Relaxed structures: Fm-3m Ag(111) on P63mc MgTe(11-20)

17 cells of Ag(111) on 2 of MgTe(11-20), with [2-31] along [0001]; the film is strained by −0.5% and −3.9% in the plane and +1.9% along its normal. The learned potential PET-MAD placed the film on the substrate, for up to three pairs of terminations. DFT then relaxed up to 6 Å on each side of the interface, with the rest of the substrate held and the rest of the film rigid, and the same atoms of each slab alone.

The interface (Ag85Mg32Te32), relaxed in r2SCAN+rVV10:
149
Lattice="7.4361 0 0 0 15.7768 0 0 0 43.2" pbc="T T F"
Te 4.574 1.471 7.543
Te 0.86 6.428 7.546
Te 4.574 9.36 7.543
Te 0.86 14.316 7.546
Mg 7.114 0.871 8.264
Mg 3.399 7.025 8.266
Mg 7.114 8.76 8.264
Mg 3.399 14.914 8.266
Mg 3.771 2.609 9.928
Mg 0.056 5.284 9.926
Mg 3.771 10.497 9.928
Mg 0.056 13.173 9.926
Te 0.951 2.617 9.999
Te 4.671 5.275 9.996
Te 0.951 10.505 9.999
Te 4.671 13.163 9.996
Mg 0.02 1.315 12.276
Te 4.665 1.315 12.276
Te 0.947 6.574 12.276
Mg 3.738 6.574 12.276
Mg 0.02 9.203 12.276
Te 4.665 9.203 12.276
Te 0.947 14.462 12.276
Mg 3.738 14.462 12.276
Te 0.947 2.63 14.553
Mg 3.738 2.63 14.553
Mg 0.02 5.259 14.553
Te 4.665 5.259 14.553
Te 0.947 10.518 14.553
Mg 3.738 10.518 14.553
Mg 0.02 13.147 14.553
Te 4.665 13.147 14.553
Mg 0.02 1.315 16.83
Te 4.665 1.315 16.83
Te 0.947 6.574 16.83
Mg 3.738 6.574 16.83
Mg 0.02 9.203 16.83
Te 4.665 9.203 16.83
Te 0.947 14.462 16.83
Mg 3.738 14.462 16.83
Te 1.004 2.682 19.04
Mg 3.788 2.672 19.1
Mg 0.06 5.289 19.13
Te 4.713 5.29 19.1
Te 0.912 10.517 19.098
Mg 3.699 10.481 19.116
Te 4.63 13.107 19.086
Mg 7.414 13.135 19.082
Mg 0.086 1.342 21.273
Te 4.756 1.275 21.305
Te 0.903 14.496 21.324
Mg 3.669 14.507 21.282
Mg 3.825 6.566 21.41
Te 1.048 6.66 21.356
Te 4.598 9.221 21.442
Mg 7.369 9.207 21.353
Te 1.238 2.595 23.47
Te 5.01 5.147 23.51
Te 0.728 10.766 23.481
Te 4.473 13.205 23.592
Mg 4.064 2.459 23.699
Mg 0.438 5.295 23.668
Mg 3.547 10.488 23.698
Mg 7.326 13.478 23.698
Ag 5.294 0.761 26.013
Ag 4.419 6.315 26.045
Ag 1.788 7.187 25.979
Ag 6.24 10.898 26.026
Ag 3.148 14.636 25.957
Ag 0.511 15.54 25.995
Ag 2.69 1.633 26.081
Ag 0.033 2.56 26.069
Ag 2.215 4.463 26.099
Ag 6.639 8.142 26.057
Ag 4.043 9.067 26.095
Ag 1.451 9.971 26.097
Ag 5.821 13.76 26.147
Ag 4.853 3.506 26.17
Ag 7.058 5.399 26.244
Ag 3.634 11.843 26.194
Ag 0.999 12.808 26.184
Ag 2.111 0.131 28.433
Ag 6.92 1.062 28.447
Ag 3.408 7.563 28.448
Ag 4.28 1.989 28.507
Ag 1.666 2.921 28.474
Ag 6.484 3.842 28.508
Ag 3.849 4.786 28.487
Ag 1.239 5.717 28.533
Ag 6.016 6.658 28.517
Ag 0.795 8.488 28.464
Ag 5.629 9.431 28.478
Ag 2.98 10.347 28.513
Ag 0.375 11.276 28.479
Ag 5.214 12.206 28.495
Ag 2.584 13.146 28.507
Ag 7.361 14.076 28.523
Ag 4.731 15 28.469
Ag 3.716 0.5 30.878
Ag 1.092 1.428 30.878
Ag 5.903 2.356 30.878
Ag 3.279 3.284 30.878
Ag 0.654 4.212 30.878
Ag 5.466 5.14 30.878
Ag 2.842 6.068 30.878
Ag 0.217 6.996 30.878
Ag 5.029 7.924 30.878
Ag 2.404 8.852 30.878
Ag 7.216 9.78 30.878
Ag 4.591 10.708 30.878
Ag 1.967 11.636 30.878
Ag 6.778 12.565 30.878
Ag 4.154 13.493 30.878
Ag 1.529 14.421 30.878
Ag 6.341 15.349 30.878
Ag 5.31 0.842 33.264
Ag 2.685 1.771 33.264
Ag 0.061 2.699 33.264
Ag 4.872 3.627 33.264
Ag 2.248 4.555 33.264
Ag 7.059 5.483 33.264
Ag 4.435 6.411 33.264
Ag 1.81 7.339 33.264
Ag 6.622 8.267 33.264
Ag 3.997 9.195 33.264
Ag 1.373 10.123 33.264
Ag 6.185 11.051 33.264
Ag 3.56 11.979 33.264
Ag 0.936 12.907 33.264
Ag 5.747 13.835 33.264
Ag 3.123 14.763 33.264
Ag 0.498 15.691 33.264
Ag 2.094 0.25 35.679
Ag 6.905 1.178 35.679
Ag 4.281 2.107 35.679
Ag 1.656 3.034 35.679
Ag 6.468 3.963 35.679
Ag 3.844 4.891 35.679
Ag 1.219 5.819 35.679
Ag 6.031 6.747 35.679
Ag 3.406 7.675 35.679
Ag 0.781 8.603 35.679
Ag 5.593 9.531 35.679
Ag 2.969 10.459 35.679
Ag 0.344 11.387 35.679
Ag 5.156 12.315 35.679
Ag 2.531 13.243 35.679
Ag 7.343 14.171 35.679
Ag 4.718 15.099 35.679

The strained slab of Fm-3m Ag(111) alone (Ag85), relaxed in r2SCAN+rVV10:
85
Lattice="7.4361 0 0 0 15.7768 0 0 0 23.04" pbc="T T F"
Ag 5.324 0.747 6.72
Ag 2.7 1.676 6.719
Ag 0.075 2.603 6.72
Ag 4.888 3.532 6.719
Ag 2.262 4.459 6.72
Ag 7.074 5.388 6.72
Ag 4.449 6.314 6.72
Ag 1.826 7.244 6.718
Ag 6.637 8.172 6.72
Ag 4.013 9.1 6.719
Ag 1.388 10.027 6.72
Ag 6.198 10.957 6.719
Ag 3.574 11.884 6.719
Ag 0.949 12.812 6.718
Ag 5.761 13.74 6.718
Ag 3.137 14.668 6.72
Ag 0.513 15.596 6.719
Ag 2.109 0.159 9.13
Ag 6.922 1.088 9.131
Ag 4.297 2.016 9.131
Ag 1.674 2.944 9.132
Ag 6.483 3.872 9.131
Ag 3.858 4.801 9.132
Ag 1.233 5.728 9.132
Ag 6.047 6.657 9.132
Ag 3.423 7.583 9.131
Ag 0.798 8.512 9.131
Ag 5.608 9.44 9.131
Ag 2.984 10.368 9.131
Ag 0.36 11.298 9.132
Ag 5.171 12.225 9.131
Ag 2.547 13.153 9.132
Ag 7.358 14.08 9.131
Ag 4.734 15.009 9.131
Ag 3.703 0.509 11.52
Ag 1.079 1.437 11.52
Ag 5.89 2.365 11.52
Ag 3.266 3.293 11.52
Ag 0.641 4.221 11.52
Ag 5.453 5.149 11.52
Ag 2.828 6.077 11.52
Ag 0.204 7.005 11.52
Ag 5.015 7.933 11.52
Ag 2.391 8.861 11.52
Ag 7.202 9.789 11.52
Ag 4.578 10.717 11.52
Ag 1.953 11.645 11.52
Ag 6.765 12.574 11.52
Ag 4.14 13.502 11.52
Ag 1.516 14.43 11.52
Ag 6.328 15.358 11.52
Ag 5.296 0.851 13.906
Ag 2.672 1.78 13.906
Ag 0.047 2.708 13.906
Ag 4.859 3.636 13.906
Ag 2.234 4.564 13.906
Ag 7.046 5.492 13.906
Ag 4.421 6.42 13.906
Ag 1.797 7.348 13.906
Ag 6.609 8.276 13.906
Ag 3.984 9.204 13.906
Ag 1.36 10.132 13.906
Ag 6.171 11.06 13.906
Ag 3.547 11.988 13.906
Ag 0.922 12.916 13.906
Ag 5.734 13.844 13.906
Ag 3.109 14.772 13.906
Ag 0.485 15.7 13.906
Ag 2.081 0.259 16.322
Ag 6.892 1.187 16.322
Ag 4.268 2.115 16.322
Ag 1.643 3.043 16.322
Ag 6.455 3.972 16.322
Ag 3.83 4.9 16.322
Ag 1.206 5.828 16.322
Ag 6.017 6.756 16.322
Ag 3.393 7.684 16.322
Ag 0.768 8.612 16.322
Ag 5.58 9.54 16.322
Ag 2.955 10.468 16.322
Ag 0.331 11.396 16.322
Ag 5.142 12.324 16.322
Ag 2.518 13.252 16.322
Ag 7.33 14.18 16.322
Ag 4.705 15.108 16.322
